Relaxed structures: Cmcm FeAl6(111) on Fm-3m Al(111)

3 cells of FeAl6(111) on 22 of Al(111), with [11-2] along [3-41]; the film is strained by +2.8% and +1.0% in the plane and −0.9% along its normal. The learned potential PET-MAD placed the film on the substrate, for up to three pairs of terminations. DFT then relaxed up to 6 Å on each side of the interface, with the rest of the substrate held and the rest of the film rigid, and the same atoms of each slab alone.

The interface (240 Al and 18 Fe atoms), relaxed in r2SCAN+rVV10:
258
Lattice="-2.8127 9.7434 0 -14.0635 -4.8717 0 0 0 38.4" pbc="T T F"
Al -12.659 -4.069 6.877
Al -14.065 -1.633 6.877
Al -11.252 -1.633 6.877
Al -8.44 -1.633 6.877
Al -5.627 -1.633 6.877
Al -15.472 0.803 6.877
Al -12.659 0.803 6.877
Al -9.846 0.803 6.877
Al -7.033 0.803 6.877
Al -4.221 0.803 6.877
Al -1.408 0.803 6.877
Al -14.065 3.239 6.877
Al -11.252 3.239 6.877
Al -8.44 3.239 6.877
Al -5.627 3.239 6.877
Al -2.814 3.239 6.877
Al -12.659 5.675 6.877
Al -9.846 5.675 6.877
Al -7.033 5.675 6.877
Al -4.221 5.675 6.877
Al -5.627 8.111 6.877
Al -2.814 8.111 6.877
Al -14.062 -3.252 9.196
Al -11.249 -3.252 9.196
Al -12.655 -0.816 9.196
Al -9.843 -0.816 9.196
Al -7.03 -0.816 9.196
Al -4.217 -0.816 9.196
Al -14.062 1.62 9.196
Al -11.249 1.62 9.196
Al -8.436 1.62 9.196
Al -5.624 1.62 9.196
Al -2.811 1.62 9.196
Al -15.468 4.056 9.196
Al -12.655 4.056 9.196
Al -9.843 4.056 9.196
Al -7.03 4.056 9.196
Al -4.217 4.056 9.196
Al -1.405 4.056 9.196
Al -11.249 6.492 9.196
Al -8.436 6.492 9.196
Al -5.624 6.492 9.196
Al -2.811 6.492 9.196
Al -4.217 8.927 9.196
Al -12.657 -2.436 11.492
Al -9.844 -2.436 11.492
Al -7.032 -2.436 11.492
Al -14.063 0 11.492
Al -11.251 0 11.492
Al -8.438 0 11.492
Al -5.625 0 11.492
Al -2.813 0 11.492
Al 0 0 11.492
Al -15.47 2.436 11.492
Al -12.657 2.436 11.492
Al -9.844 2.436 11.492
Al -7.032 2.436 11.492
Al -4.219 2.436 11.492
Al -1.406 2.436 11.492
Al -14.063 4.872 11.492
Al -11.251 4.872 11.492
Al -8.438 4.872 11.492
Al -5.625 4.872 11.492
Al -2.813 4.872 11.492
Al -7.032 7.308 11.492
Al -4.219 7.308 11.492
Al -12.657 -4.06 13.789
Al -14.063 -1.624 13.789
Al -11.251 -1.624 13.789
Al -8.438 -1.624 13.789
Al -5.625 -1.624 13.789
Al -15.47 0.812 13.789
Al -12.657 0.812 13.789
Al -9.844 0.812 13.789
Al -7.032 0.812 13.789
Al -4.219 0.812 13.789
Al -1.406 0.812 13.789
Al -14.063 3.248 13.789
Al -11.251 3.248 13.789
Al -8.438 3.248 13.789
Al -5.625 3.248 13.789
Al -2.813 3.248 13.789
Al -12.657 5.684 13.789
Al -9.844 5.684 13.789
Al -7.032 5.684 13.789
Al -4.219 5.684 13.789
Al -5.625 8.12 13.789
Al -2.813 8.12 13.789
Al -8.399 1.622 16.025
Al -5.635 6.556 16.028
Al -14.05 -3.216 16.117
Al -11.248 -3.243 16.139
Al -12.64 -0.815 16.125
Al -9.873 -0.813 16.053
Al -6.992 -0.818 16.073
Al -14.054 1.633 16.136
Al -11.295 1.607 16.14
Al -5.637 1.631 16.071
Al -2.786 1.607 16.119
Al -12.654 4.034 16.13
Al -7.074 4.032 16.135
Al -15.478 4.078 16.105
Al -9.833 4.093 16.076
Al -4.187 4.084 16.057
Al -1.427 4.057 16.13
Al -11.26 6.481 16.106
Al -8.445 6.477 16.144
Al -4.234 8.941 16.147
Al -4.227 -0.791 16.161
Al -2.807 6.468 16.165
Al -9.742 2.407 18.144
Al -5.635 4.984 18.134
Al -8.453 -0.048 18.182
Al -4.298 2.475 18.247
Al -14.055 -0.027 18.309
Al -14.065 -4.807 18.436
Al -9.757 -2.409 18.424
Al -15.488 2.508 18.387
Al -11.207 4.784 18.425
Al -13.985 4.89 18.442
Al -9.838 7.301 18.397
Al -4.266 7.383 18.424
Al -12.566 -2.427 18.496
Al -5.695 0.057 18.491
Al -1.395 2.456 18.467
Al -7.126 7.26 18.487
Al -2.889 0.072 18.579
Al -11.176 0.129 18.686
Al -12.668 2.428 18.711
Al -6.974 2.501 18.686
Al -8.432 4.765 18.778
Al -2.846 4.919 18.823
Al -8.119 0.815 20.549
Al -5.298 4.232 20.537
Al -12.783 -0.863 20.632
Al -14.86 1.101 20.598
Al -3.211 2.403 20.605
Al -10.22 2.848 20.604
Al -15.346 4.356 20.695
Al -10.437 5.95 20.705
Al -5.804 7.79 20.71
Al -10.747 -2.997 20.802
Al -5.869 -1.409 20.798
Al -1.26 0.283 20.841
Fe -7.738 3.228 21.021
Al -12.584 4.129 20.957
Al -3.145 7.287 20.972
Fe -12.427 1.566 21.072
Al -7.614 5.769 21.162
Fe -3.043 4.811 21.253
Al -5.824 1.724 21.411
Al -10.525 0.205 21.666
Al -1.117 3.489 21.74
Al -8.541 -1.529 21.848
Al -13.248 -3.116 21.977
Al -3.832 0.186 22.015
Al -4.735 6.008 22.618
Al -14.039 2.749 22.652
Al -9.29 4.38 22.691
Fe -14.189 5.266 22.728
Fe -9.475 6.906 22.743
Fe -4.794 8.556 22.801
Al -11.326 2.421 22.983
Al -6.532 3.89 22.957
Al -1.946 5.692 23.049
Al -13.054 0.17 23.114
Al -8.362 1.773 23.058
Al -3.67 3.403 23.128
Al -6.36 -0.311 23.228
Al -11.749 5.717 23.25
Al -11.002 -1.951 23.263
Al -1.618 1.298 23.296
Al -16.444 4.088 23.299
Al -7.064 7.421 23.331
Al -8.012 -1.762 24.641
Al -14.737 -1.351 24.6
Al -10.062 0.287 24.581
Al -5.366 1.873 24.573
Al -12.684 -3.393 24.674
Al -3.286 -0.137 24.706
Al -13.429 4.339 24.938
Al -4.055 7.556 24.948
Al -15.155 2.027 25.042
Al -10.481 3.643 25.026
Al -5.816 5.265 25.004
Al -8.747 5.974 24.955
Fe -12.327 -0.904 25.218
Fe -7.645 0.722 25.194
Fe -2.961 2.343 25.224
Al -7.728 3.324 25.326
Al -12.401 1.703 25.353
Al -3.023 4.945 25.383
Al -10.406 -2.254 25.898
Al -5.718 -0.63 25.898
Al -1.031 0.993 25.898
Al -15.956 4.177 26.286
Al -11.268 5.801 26.286
Al -6.58 7.425 26.286
Al -13.983 0.24 26.827
Al -9.295 1.864 26.827
Al -4.607 3.488 26.827
Fe -14.053 2.825 26.951
Fe -9.365 4.449 26.951
Fe -4.678 6.073 26.951
Al -11.218 -0.083 27.141
Al -6.531 1.541 27.141
Al -1.843 3.165 27.141
Al -12.945 -2.369 27.238
Al -8.258 -0.745 27.238
Al -3.57 0.878 27.238
Al -13.688 5.325 27.518
Al -9 6.949 27.518
Al -4.312 8.573 27.518
Al -11.648 3.277 27.59
Al -6.96 4.9 27.59
Al -2.272 6.524 27.59
Al -9.908 -2.127 28.856
Al -5.22 -0.503 28.856
Al -0.533 1.121 28.856
Al -15.342 3.892 28.918
Al -10.654 5.516 28.918
Al -5.966 7.14 28.918
Al -13.389 1.791 29.081
Al -8.701 3.414 29.081
Al -4.014 5.038 29.081
Al -15.097 -0.504 29.193
Al -10.41 1.12 29.193
Al -5.722 2.744 29.193
Fe -12.147 -3.31 29.402
Fe -7.459 -1.686 29.402
Fe -2.772 -0.062 29.402
Al -12.4 -0.799 29.485
Al -7.713 0.825 29.485
Al -3.025 2.449 29.485
Al -13.147 5.094 30.299
Al -8.459 6.718 30.299
Al -3.772 8.342 30.299
Al -11.272 3.29 30.495
Al -6.585 4.914 30.495
Al -1.897 6.538 30.495
Fe -13.995 0.375 31.038
Fe -9.307 1.998 31.038
Fe -4.619 3.622 31.038
Al -13.793 -2.091 31.298
Al -9.105 -0.467 31.298
Al -4.417 1.157 31.298
Al -15.747 4.98 31.348
Al -11.059 6.604 31.348
Al -6.371 8.228 31.348
Al -11.048 -2.322 31.405
Al -6.36 -0.698 31.405
Al -1.673 0.926 31.405
Al -11.595 0.815 31.63
Al -6.908 2.439 31.63
Al -13.837 2.784 31.603
Al -2.22 4.063 31.63
Al -9.149 4.408 31.603
Al -4.462 6.031 31.603

The strained slab of Cmcm FeAl6(111) alone (108 Al and 18 Fe atoms), relaxed in r2SCAN+rVV10:
126
Lattice="-2.8127 9.7434 0 -14.0635 -4.8717 0 0 0 25.6" pbc="T T F"
Al -12.629 -0.84 7.195
Al -7.939 0.783 7.196
Al -14.779 1.06 7.243
Al -3.252 2.407 7.196
Al -10.09 2.68 7.241
Al -5.403 4.306 7.243
Al -15.289 4.327 7.447
Al -10.602 5.96 7.443
Al -5.914 7.579 7.444
Al -10.633 -2.939 7.514
Al -5.948 -1.321 7.513
Al -1.26 0.303 7.512
Al -12.468 4.066 7.716
Al -7.784 5.689 7.709
Al -3.097 7.311 7.71
Fe -12.417 1.577 7.857
Fe -7.73 3.2 7.857
Fe -3.042 4.824 7.857
Al -10.477 0.19 8.292
Al -5.788 1.816 8.296
Al -1.101 3.439 8.294
Al -13.201 -3.109 8.588
Al -8.513 -1.481 8.595
Al -3.826 0.14 8.59
Al -14.014 2.739 9.373
Al -9.33 4.365 9.369
Al -4.641 5.987 9.371
Fe -14.189 5.286 9.492
Fe -9.502 6.911 9.496
Fe -4.814 8.534 9.494
Al -11.264 2.357 9.71
Al -6.58 3.985 9.709
Al -1.891 5.609 9.709
Al -13.004 0.112 9.772
Al -8.316 1.736 9.772
Al -3.628 3.36 9.772
Al -11.007 -1.954 9.973
Al -6.317 -0.331 9.972
Al -1.629 1.292 9.972
Al -16.442 4.096 9.977
Al -11.753 5.724 9.977
Al -7.066 7.345 9.975
Al -14.74 -1.361 11.287
Al -10.051 0.263 11.288
Al -5.364 1.887 11.287
Al -12.697 -3.386 11.364
Al -8.007 -1.762 11.367
Al -3.321 -0.138 11.365
Al -15.181 2.032 11.727
Al -10.494 3.657 11.727
Al -13.437 4.331 11.652
Al -5.806 5.281 11.727
Al -8.748 5.954 11.653
Al -4.062 7.578 11.653
Fe -12.337 -0.905 11.929
Fe -7.649 0.719 11.929
Fe -2.961 2.343 11.929
Al -12.416 1.692 12.052
Al -7.728 3.315 12.053
Al -3.041 4.94 12.052
Al -10.41 -2.257 12.606
Al -5.722 -0.633 12.606
Al -1.034 0.991 12.606
Al -15.959 4.174 12.994
Al -11.272 5.798 12.994
Al -6.584 7.422 12.994
Al -13.986 0.237 13.535
Al -9.299 1.861 13.535
Al -4.611 3.485 13.535
Fe -14.057 2.823 13.658
Fe -9.369 4.446 13.658
Fe -4.681 6.07 13.658
Al -11.222 -0.085 13.848
Al -6.534 1.539 13.848
Al -1.847 3.163 13.848
Al -12.949 -2.372 13.945
Al -8.261 -0.748 13.945
Al -3.573 0.876 13.945
Al -13.691 5.322 14.226
Al -9.003 6.946 14.226
Al -4.316 8.57 14.226
Al -11.651 3.274 14.297
Al -6.963 4.897 14.297
Al -2.276 6.521 14.297
Al -9.912 -2.13 15.564
Al -5.224 -0.506 15.564
Al -0.536 1.118 15.564
Al -15.345 3.889 15.625
Al -10.658 5.513 15.625
Al -5.97 7.137 15.625
Al -13.393 1.788 15.789
Al -8.705 3.412 15.789
Al -4.017 5.035 15.789
Al -15.101 -0.507 15.9
Al -10.413 1.117 15.9
Al -5.725 2.741 15.9
Fe -12.151 -3.313 16.11
Fe -7.463 -1.689 16.11
Fe -2.775 -0.065 16.11
Al -12.404 -0.802 16.192
Al -7.716 0.822 16.192
Al -3.028 2.446 16.192
Al -13.151 5.091 17.007
Al -8.463 6.715 17.007
Al -3.775 8.339 17.007
Al -11.276 3.287 17.203
Al -6.588 4.911 17.203
Al -1.901 6.535 17.203
Fe -13.999 0.372 17.745
Fe -9.311 1.996 17.745
Fe -4.623 3.62 17.745
Al -13.796 -2.094 18.006
Al -9.108 -0.47 18.006
Al -4.421 1.154 18.006
Al -11.052 -2.325 18.112
Al -6.364 -0.701 18.112
Al -1.676 0.923 18.112
Al -15.75 4.977 18.055
Al -11.062 6.601 18.055
Al -6.375 8.225 18.055
Al -11.599 0.812 18.337
Al -6.911 2.436 18.337
Al -13.841 2.781 18.311
Al -2.224 4.06 18.337
Al -9.153 4.405 18.311
Al -4.465 6.028 18.311
